Relaxed structures from a DFT study of the N vacancy at the threading edge (a-type) dislocation in GaN (P63mc)

They can include metastable forms and reference structures, such as a clean host or a free molecule. Learned potentials proposed many of the starting structures, and made any amorphous part.

The defect in the perfect supercell (Ga336N335, net moment 1 μB), relaxed in r2SCAN:
671
Lattice="17.5099 -19.2996 0 20.6935 19.2996 0 0 0 10.3674" pbc="T T T"
Ga 16.054 -14.659 0.038
Ga 18.966 -14.658 0.038
Ga 22.236 -14.701 0.003
Ga 11.15 -11.949 0.001
Ga 14.328 -11.939 0.007
Ga 17.51 -11.92 0.008
Ga 20.692 -11.938 0.007
Ga 23.87 -11.949 0.002
Ga 12.735 -9.186 0.001
Ga 15.916 -9.179 0.004
Ga 19.103 -9.179 0.004
Ga 22.285 -9.185 0.002
Ga 14.324 -6.427 0
Ga 17.509 -6.426 0.001
Ga 20.695 -6.427 0
Ga 33.477 4.598 0.003
N 17.51 -17.429 1.861
N 7.96 -6.433 1.948
N 27.06 -6.433 1.95
N 30.244 -6.434 1.947
N 6.366 -3.676 1.944
N 9.549 -3.675 1.948
N 25.47 -3.675 1.95
N 28.654 -3.676 1.947
N 31.837 -3.677 1.944
N 1.588 -0.92 1.929
N 4.772 -0.918 1.94
N 7.955 -0.917 1.947
N 11.139 -0.917 1.949
N 23.879 -0.918 1.95
N 27.064 -0.918 1.948
N 30.247 -0.918 1.946
N 33.431 -0.918 1.94
N 36.615 -0.92 1.929
N 3.184 1.845 1.939
N 6.362 1.84 1.948
N 9.545 1.839 1.949
N 12.73 1.839 1.95
N 15.916 1.839 1.95
N 19.102 1.838 1.949
N 22.287 1.838 1.949
N 25.473 1.838 1.949
N 28.658 1.838 1.949
N 31.841 1.839 1.948
N 35.019 1.844 1.938
N 11.136 4.595 1.95
N 14.322 4.594 1.949
N 17.509 4.594 1.948
N 20.695 4.594 1.948
N 23.881 4.594 1.948
N 27.067 4.594 1.949
N 19.102 7.35 1.947
N 22.287 7.35 1.947
N 25.473 7.35 1.948
N 12.73 7.351 1.949
N 15.916 7.35 1.948
N 11.14 10.108 1.949
N 14.324 10.107 1.947
N 17.509 10.106 1.945
N 20.694 10.106 1.945
N 23.879 10.106 1.946
N 27.064 10.107 1.948
N 15.918 12.864 1.944
N 19.102 12.862 1.942
N 22.286 12.862 1.942
N 25.47 12.864 1.945
N 17.511 15.621 1.939
N 20.694 15.619 1.936
N 23.876 15.622 1.94
N 15.916 -14.693 1.989
N 19.104 -14.693 1.989
N 22.275 -14.702 1.955
N 11.149 -11.948 1.955
N 14.33 -11.942 1.961
N 17.51 -11.937 1.964
N 20.689 -11.942 1.961
N 23.871 -11.947 1.955
N 9.553 -9.191 1.951
N 12.735 -9.187 1.954
N 15.917 -9.183 1.957
N 19.102 -9.183 1.957
N 22.284 -9.187 1.955
N 25.466 -9.19 1.952
N 11.142 -6.431 1.951
N 14.325 -6.429 1.953
N 17.51 -6.428 1.954
N 20.694 -6.429 1.954
N 23.877 -6.431 1.952
N 12.732 -3.673 1.95
N 15.917 -3.673 1.952
N 19.102 -3.673 1.952
N 22.286 -3.673 1.951
N 14.324 -0.917 1.95
N 17.509 -0.917 1.95
N 20.694 -0.917 1.95
N 7.95 4.595 1.951
N 30.254 4.594 1.95
N 33.438 4.597 1.954
N 9.545 7.351 1.951
N 28.658 7.351 1.95
Ga 1.584 0.928 2.54
Ga 36.62 0.927 2.54
Ga 14.33 -15.623 2.596
Ga 17.51 -15.618 2.594
Ga 20.689 -15.623 2.596
Ga 12.74 -12.866 2.596
Ga 15.921 -12.855 2.612
Ga 19.099 -12.855 2.612
Ga 22.279 -12.865 2.597
Ga 11.145 -10.109 2.592
Ga 14.327 -10.104 2.596
Ga 17.51 -10.099 2.598
Ga 20.693 -10.104 2.596
Ga 23.874 -10.108 2.592
Ga 27.058 -10.11 2.589
Ga 9.551 -7.352 2.588
Ga 25.468 -7.351 2.59
Ga 28.652 -7.353 2.587
Ga 12.734 -7.349 2.592
Ga 15.917 -7.346 2.594
Ga 19.102 -7.346 2.594
Ga 22.285 -7.349 2.592
Ga 4.775 -4.597 2.581
Ga 7.958 -4.595 2.585
Ga 11.141 -4.593 2.588
Ga 14.325 -4.591 2.59
Ga 17.509 -4.59 2.591
Ga 20.694 -4.591 2.591
Ga 23.878 -4.593 2.589
Ga 27.062 -4.595 2.587
Ga 30.245 -4.596 2.584
Ga 3.181 -1.838 2.575
Ga 6.364 -1.838 2.582
Ga 9.547 -1.836 2.586
Ga 12.731 -1.835 2.588
Ga 15.916 -1.835 2.589
Ga 19.102 -1.835 2.589
Ga 22.287 -1.835 2.589
Ga 25.471 -1.837 2.588
Ga 28.656 -1.838 2.586
Ga 31.84 -1.838 2.582
Ga 35.022 -1.839 2.574
Ga 4.769 0.919 2.582
Ga 7.953 0.92 2.587
Ga 11.138 0.921 2.588
Ga 14.323 0.921 2.588
Ga 17.509 0.921 2.588
Ga 20.695 0.921 2.588
Ga 23.88 0.92 2.588
Ga 27.065 0.92 2.587
Ga 30.25 0.919 2.586
Ga 33.434 0.918 2.581
Ga 6.358 3.677 2.589
Ga 9.543 3.677 2.588
Ga 12.729 3.677 2.588
Ga 15.915 3.677 2.587
Ga 19.102 3.677 2.587
Ga 22.288 3.676 2.587
Ga 25.474 3.676 2.587
Ga 28.66 3.676 2.588
Ga 31.846 3.677 2.589
Ga 7.953 6.433 2.591
Ga 11.138 6.433 2.588
Ga 14.323 6.432 2.587
Ga 17.509 6.432 2.586
Ga 20.695 6.432 2.586
Ga 23.88 6.432 2.586
Ga 27.066 6.432 2.588
Ga 30.25 6.432 2.591
Ga 12.732 9.189 2.587
Ga 15.916 9.188 2.585
Ga 19.102 9.188 2.584
Ga 22.287 9.188 2.584
Ga 25.472 9.188 2.586
Ga 28.656 9.189 2.588
Ga 14.325 11.946 2.584
Ga 17.509 11.944 2.582
Ga 20.694 11.944 2.581
Ga 23.878 11.944 2.583
Ga 27.062 11.946 2.585
Ga 15.919 14.703 2.581
Ga 19.102 14.701 2.577
Ga 22.285 14.701 2.578
Ga 20.694 17.458 2.571
N 17.51 -15.639 4.542
N 12.74 -12.869 4.55
N 11.146 -10.11 4.545
N 14.329 -10.11 4.549
N 20.691 -10.109 4.55
N 23.874 -10.11 4.546
N 27.058 -10.11 4.543
N 9.552 -7.353 4.542
N 12.735 -7.351 4.545
N 22.284 -7.351 4.546
N 25.468 -7.352 4.543
N 28.651 -7.353 4.54
N 15.918 -7.348 4.547
N 19.101 -7.348 4.547
N 4.777 -4.599 4.534
N 7.959 -4.596 4.539
N 11.142 -4.594 4.542
N 14.325 -4.592 4.544
N 17.509 -4.591 4.545
N 20.694 -4.592 4.544
N 23.877 -4.594 4.543
N 27.061 -4.595 4.541
N 30.244 -4.596 4.538
N 3.185 -1.844 4.527
N 6.365 -1.839 4.536
N 9.548 -1.837 4.54
N 12.732 -1.836 4.542
N 15.917 -1.835 4.543
N 19.102 -1.835 4.543
N 22.287 -1.836 4.542
N 25.471 -1.837 4.541
N 28.655 -1.838 4.539
N 31.838 -1.84 4.535
N 35.018 -1.844 4.527
N 1.595 0.911 4.497
N 4.771 0.918 4.535
N 7.954 0.92 4.54
N 11.138 0.921 4.541
N 14.323 0.921 4.542
N 17.509 0.921 4.542
N 20.694 0.921 4.542
N 23.88 0.92 4.541
N 27.065 0.92 4.541
N 30.249 0.919 4.539
N 33.432 0.917 4.535
N 36.609 0.911 4.497
N 6.357 3.677 4.544
N 9.543 3.677 4.542
N 12.729 3.677 4.541
N 15.915 3.677 4.541
N 19.102 3.677 4.54
N 22.288 3.676 4.54
N 25.474 3.676 4.541
N 28.66 3.676 4.542
N 31.847 3.677 4.544
N 7.953 6.433 4.545
N 11.138 6.433 4.542
N 14.323 6.433 4.54
N 17.509 6.432 4.54
N 20.694 6.432 4.539
N 23.88 6.432 4.54
N 27.065 6.432 4.541
N 30.25 6.432 4.544
N 12.732 9.189 4.54
N 15.916 9.188 4.538
N 19.102 9.188 4.537
N 22.287 9.188 4.538
N 25.472 9.188 4.539
N 28.656 9.188 4.542
N 14.325 11.945 4.538
N 17.509 11.944 4.535
N 20.694 11.943 4.535
N 23.879 11.944 4.536
N 27.063 11.945 4.539
N 15.917 14.701 4.534
N 19.101 14.699 4.53
N 22.286 14.699 4.531
N 20.694 17.453 4.522
N 14.336 -15.624 4.552
N 20.684 -15.624 4.553
N 15.923 -12.871 4.565
N 19.097 -12.871 4.565
N 22.28 -12.868 4.55
N 17.51 -10.105 4.551
Ga 17.51 -17.487 5.137
Ga 15.933 -14.716 5.198
Ga 19.087 -14.716 5.199
Ga 22.274 -14.707 5.191
Ga 11.148 -11.949 5.185
Ga 14.329 -11.948 5.191
Ga 17.51 -11.941 5.196
Ga 20.69 -11.948 5.192
Ga 23.872 -11.948 5.185
Ga 9.554 -9.191 5.181
Ga 12.736 -9.19 5.185
Ga 15.918 -9.186 5.188
Ga 19.101 -9.186 5.188
Ga 22.283 -9.189 5.186
Ga 25.466 -9.19 5.182
Ga 7.96 -6.434 5.178
Ga 11.143 -6.432 5.181
Ga 14.325 -6.43 5.184
Ga 17.51 -6.429 5.185
Ga 20.694 -6.43 5.184
Ga 23.877 -6.432 5.182
Ga 27.06 -6.433 5.18
Ga 30.244 -6.434 5.177
Ga 6.366 -3.677 5.175
Ga 9.549 -3.675 5.179
Ga 12.733 -3.674 5.181
Ga 15.917 -3.673 5.182
Ga 19.102 -3.673 5.182
Ga 22.286 -3.674 5.181
Ga 25.47 -3.675 5.18
Ga 28.654 -3.676 5.178
Ga 31.837 -3.678 5.174
Ga 1.592 -0.925 5.154
Ga 4.773 -0.921 5.171
Ga 7.956 -0.918 5.177
Ga 11.139 -0.917 5.179
Ga 14.324 -0.917 5.181
Ga 17.509 -0.917 5.181
Ga 20.694 -0.917 5.181
Ga 23.879 -0.918 5.18
Ga 27.064 -0.918 5.179
Ga 30.247 -0.919 5.176
Ga 33.43 -0.921 5.171
Ga 36.612 -0.925 5.153
Ga 3.177 1.834 5.168
Ga 6.361 1.838 5.178
Ga 9.545 1.839 5.179
Ga 12.73 1.839 5.18
Ga 15.916 1.839 5.18
Ga 19.102 1.839 5.18
Ga 22.287 1.839 5.179
Ga 25.473 1.838 5.179
Ga 28.658 1.838 5.179
Ga 31.842 1.837 5.178
Ga 35.026 1.834 5.168
Ga 7.95 4.595 5.183
Ga 11.136 4.595 5.18
Ga 14.322 4.595 5.179
Ga 17.509 4.595 5.179
Ga 20.695 4.594 5.178
Ga 23.881 4.594 5.179
Ga 27.067 4.594 5.18
Ga 30.253 4.594 5.182
Ga 33.439 4.592 5.191
Ga 22.287 7.35 5.177
Ga 9.546 7.351 5.181
Ga 12.731 7.351 5.179
Ga 15.916 7.35 5.178
Ga 19.102 7.35 5.177
Ga 25.473 7.35 5.178
Ga 28.657 7.35 5.181
Ga 11.14 10.108 5.179
Ga 14.324 10.107 5.177
Ga 17.509 10.106 5.176
Ga 20.694 10.106 5.175
Ga 23.879 10.106 5.176
Ga 27.063 10.107 5.178
Ga 15.917 12.863 5.174
Ga 19.101 12.862 5.172
Ga 22.286 12.862 5.172
Ga 25.47 12.863 5.175
Ga 17.51 15.618 5.169
Ga 20.694 15.617 5.167
Ga 23.877 15.619 5.169
N 17.51 -17.538 7.068
N 22.263 -14.709 7.147
N 11.151 -11.95 7.138
N 14.335 -11.952 7.143
N 20.684 -11.952 7.143
N 17.51 -11.94 7.144
N 23.868 -11.949 7.139
N 9.555 -9.192 7.135
N 12.738 -9.191 7.138
N 15.918 -9.186 7.14
N 19.101 -9.186 7.141
N 22.281 -9.191 7.139
N 25.465 -9.191 7.136
N 7.96 -6.434 7.132
N 11.143 -6.433 7.135
N 14.326 -6.43 7.137
N 17.51 -6.429 7.138
N 20.694 -6.43 7.137
N 23.876 -6.432 7.136
N 27.059 -6.433 7.133
N 30.243 -6.435 7.131
N 6.367 -3.677 7.128
N 9.55 -3.675 7.132
N 12.733 -3.674 7.134
N 15.917 -3.673 7.135
N 19.102 -3.673 7.136
N 22.286 -3.674 7.135
N 25.47 -3.675 7.133
N 28.653 -3.676 7.131
N 31.836 -3.678 7.128
N 1.597 -0.941 7.108
N 4.774 -0.92 7.125
N 7.956 -0.918 7.13
N 11.139 -0.917 7.133
N 14.324 -0.917 7.134
N 17.509 -0.917 7.134
N 20.694 -0.917 7.134
N 23.879 -0.918 7.133
N 27.063 -0.918 7.132
N 30.247 -0.919 7.13
N 33.43 -0.921 7.125
N 36.607 -0.941 7.108
N 3.178 1.837 7.124
N 6.361 1.839 7.132
N 9.545 1.839 7.133
N 12.73 1.839 7.133
N 15.916 1.839 7.133
N 19.102 1.838 7.133
N 22.287 1.838 7.133
N 25.473 1.838 7.133
N 28.658 1.838 7.133
N 31.843 1.838 7.131
N 35.026 1.836 7.123
N 7.946 4.594 7.137
N 11.134 4.594 7.134
N 14.322 4.594 7.133
N 17.508 4.594 7.132
N 20.695 4.594 7.132
N 23.882 4.593 7.132
N 27.069 4.593 7.133
N 30.258 4.593 7.136
N 33.45 4.59 7.146
N 15.916 7.35 7.131
N 19.102 7.349 7.131
N 22.288 7.349 7.131
N 25.474 7.349 7.132
N 28.659 7.35 7.134
N 9.544 7.351 7.135
N 12.73 7.35 7.133
N 11.139 10.108 7.133
N 14.324 10.106 7.131
N 17.509 10.105 7.129
N 20.694 10.104 7.128
N 23.88 10.105 7.13
N 27.064 10.106 7.132
N 15.916 12.861 7.128
N 19.101 12.859 7.125
N 22.286 12.86 7.126
N 25.471 12.861 7.128
N 17.508 15.614 7.122
N 20.694 15.612 7.119
N 23.879 15.614 7.122
N 15.956 -14.727 7.167
N 19.064 -14.726 7.167
Ga 1.599 0.891 7.744
Ga 36.604 0.891 7.744
Ga 20.694 17.451 7.749
Ga 17.51 -15.741 7.822
Ga 14.354 -15.628 7.789
Ga 20.666 -15.628 7.789
Ga 12.744 -12.869 7.78
Ga 15.93 -12.873 7.781
Ga 19.09 -12.873 7.781
Ga 22.276 -12.868 7.78
Ga 11.147 -10.111 7.776
Ga 14.33 -10.111 7.779
Ga 17.51 -10.103 7.782
Ga 20.689 -10.11 7.78
Ga 23.873 -10.11 7.776
Ga 27.057 -10.11 7.773
Ga 9.552 -7.353 7.772
Ga 12.735 -7.351 7.775
Ga 22.284 -7.351 7.775
Ga 25.468 -7.352 7.773
Ga 28.651 -7.353 7.771
Ga 15.917 -7.348 7.777
Ga 19.102 -7.348 7.777
Ga 4.777 -4.6 7.765
Ga 7.959 -4.596 7.769
Ga 11.142 -4.594 7.772
Ga 14.325 -4.592 7.774
Ga 17.509 -4.591 7.775
Ga 20.694 -4.592 7.774
Ga 23.878 -4.594 7.773
Ga 27.061 -4.595 7.771
Ga 30.245 -4.596 7.768
Ga 3.186 -1.849 7.759
Ga 6.365 -1.838 7.766
Ga 9.548 -1.837 7.77
Ga 12.732 -1.835 7.772
Ga 15.916 -1.835 7.773
Ga 19.102 -1.835 7.773
Ga 22.287 -1.836 7.772
Ga 25.471 -1.837 7.771
Ga 28.655 -1.838 7.769
Ga 31.838 -1.839 7.766
Ga 35.018 -1.849 7.758
Ga 4.769 0.919 7.765
Ga 7.952 0.92 7.77
Ga 11.137 0.921 7.771
Ga 14.323 0.921 7.772
Ga 17.509 0.921 7.772
Ga 20.695 0.921 7.772
Ga 23.88 0.92 7.771
Ga 27.066 0.92 7.771
Ga 30.251 0.92 7.77
Ga 33.434 0.918 7.765
Ga 6.351 3.676 7.776
Ga 9.54 3.677 7.773
Ga 12.728 3.677 7.772
Ga 15.915 3.677 7.771
Ga 19.102 3.676 7.771
Ga 22.288 3.676 7.771
Ga 25.475 3.676 7.771
Ga 28.663 3.676 7.772
Ga 31.852 3.675 7.776
Ga 7.951 6.433 7.775
Ga 11.137 6.432 7.772
Ga 14.323 6.432 7.771
Ga 17.509 6.432 7.77
Ga 20.695 6.432 7.769
Ga 23.881 6.432 7.77
Ga 27.066 6.432 7.771
Ga 30.252 6.432 7.774
Ga 12.731 9.188 7.771
Ga 15.916 9.188 7.769
Ga 19.102 9.187 7.768
Ga 22.287 9.187 7.768
Ga 25.472 9.187 7.769
Ga 28.657 9.188 7.772
Ga 14.324 11.944 7.768
Ga 17.509 11.943 7.766
Ga 20.694 11.943 7.765
Ga 23.879 11.943 7.766
Ga 27.063 11.944 7.769
Ga 15.917 14.699 7.765
Ga 19.101 14.697 7.761
Ga 22.286 14.697 7.761
N 14.42 -15.601 9.744
N 20.6 -15.6 9.745
N 12.745 -12.866 9.733
N 22.275 -12.865 9.733
N 15.924 -12.835 9.729
N 19.096 -12.833 9.729
N 11.146 -10.111 9.729
N 14.327 -10.102 9.732
N 17.51 -10.088 9.734
N 20.693 -10.101 9.733
N 23.873 -10.11 9.73
N 27.057 -10.11 9.726
N 9.552 -7.353 9.726
N 25.468 -7.352 9.727
N 28.651 -7.353 9.724
N 12.734 -7.348 9.728
N 15.917 -7.343 9.73
N 19.102 -7.343 9.73
N 22.285 -7.348 9.729
N 4.776 -4.598 9.719
N 7.958 -4.594 9.723
N 11.141 -4.593 9.725
N 14.324 -4.59 9.727
N 17.509 -4.589 9.728
N 20.694 -4.59 9.728
N 23.878 -4.593 9.726
N 27.062 -4.594 9.725
N 30.245 -4.595 9.722
N 3.183 -1.843 9.712
N 6.362 -1.835 9.72
N 9.546 -1.835 9.724
N 12.731 -1.834 9.726
N 15.916 -1.834 9.726
N 19.102 -1.834 9.726
N 22.287 -1.835 9.726
N 25.472 -1.836 9.725
N 28.657 -1.836 9.723
N 31.841 -1.836 9.72
N 35.02 -1.843 9.712
N 1.598 0.905 9.696
N 4.762 0.929 9.719
N 7.949 0.923 9.724
N 11.136 0.922 9.725
N 14.322 0.922 9.725
N 17.509 0.922 9.725
N 20.695 0.921 9.725
N 23.881 0.921 9.725
N 27.067 0.921 9.724
N 30.254 0.922 9.723
N 33.441 0.928 9.718
N 36.604 0.904 9.696
N 6.331 3.682 9.73
N 9.534 3.678 9.726
N 12.726 3.678 9.725
N 15.914 3.677 9.725
N 19.102 3.677 9.724
N 22.289 3.677 9.724
N 25.477 3.677 9.725
N 28.669 3.677 9.726
N 31.872 3.681 9.73
N 7.95 6.433 9.728
N 11.136 6.433 9.726
N 14.322 6.433 9.724
N 17.508 6.432 9.723
N 20.695 6.432 9.723
N 23.881 6.432 9.723
N 27.067 6.432 9.725
N 30.253 6.432 9.727
N 12.731 9.189 9.724
N 15.916 9.188 9.722
N 19.101 9.188 9.721
N 22.287 9.187 9.721
N 25.472 9.188 9.723
N 28.656 9.188 9.725
N 14.325 11.945 9.722
N 17.509 11.944 9.719
N 20.694 11.943 9.719
N 23.879 11.943 9.72
N 27.063 11.945 9.722
N 15.917 14.701 9.718
N 19.101 14.699 9.714
N 22.287 14.699 9.715
N 20.694 17.452 9.703
Ga 17.509 -17.414 10.228
Ga 1.587 -0.928 10.347
Ga 36.616 -0.929 10.347
Ga 20.694 15.616 10.35
Ga 9.553 -9.191 10.365
Ga 25.466 -9.19 10.366
Ga 7.959 -6.433 10.362
Ga 11.142 -6.431 10.365
Ga 23.878 -6.43 10.366
Ga 27.06 -6.433 10.363
Ga 30.244 -6.434 10.361
Ga 6.365 -3.675 10.358
Ga 9.548 -3.674 10.362
Ga 12.732 -3.672 10.365
Ga 15.917 -3.672 10.366
Ga 19.102 -3.672 10.366
Ga 22.287 -3.673 10.365
Ga 25.471 -3.674 10.364
Ga 28.654 -3.675 10.361
Ga 31.838 -3.675 10.358
Ga 4.768 -0.914 10.354
Ga 7.953 -0.916 10.361
Ga 11.138 -0.916 10.363
Ga 14.323 -0.916 10.364
Ga 17.509 -0.916 10.364
Ga 20.695 -0.916 10.364
Ga 23.88 -0.917 10.364
Ga 27.065 -0.918 10.362
Ga 30.25 -0.917 10.36
Ga 33.435 -0.915 10.354
Ga 6.355 1.841 10.363
Ga 9.542 1.84 10.363
Ga 12.729 1.84 10.363
Ga 15.915 1.839 10.363
Ga 19.102 1.839 10.363
Ga 22.288 1.839 10.363
Ga 25.474 1.839 10.363
Ga 28.661 1.839 10.363
Ga 31.848 1.84 10.362
Ga 35.038 1.85 10.355
Ga 3.165 1.851 10.355
Ga 7.937 4.595 10.365
Ga 11.132 4.595 10.364
Ga 14.321 4.595 10.363
Ga 17.508 4.595 10.362
Ga 20.695 4.594 10.362
Ga 23.882 4.594 10.362
Ga 27.072 4.594 10.363
Ga 30.266 4.594 10.365
Ga 22.288 7.35 10.361
Ga 25.474 7.35 10.362
Ga 28.659 7.35 10.364
Ga 9.544 7.351 10.365
Ga 12.73 7.351 10.363
Ga 15.916 7.35 10.362
Ga 19.102 7.35 10.361
Ga 11.14 10.108 10.363
Ga 14.324 10.107 10.361
Ga 17.509 10.106 10.359
Ga 20.694 10.106 10.359
Ga 23.879 10.106 10.36
Ga 27.064 10.107 10.362
Ga 15.917 12.863 10.358
Ga 19.101 12.862 10.356
Ga 22.286 12.862 10.356
Ga 25.47 12.864 10.359
Ga 17.51 15.619 10.354
Ga 23.877 15.62 10.354
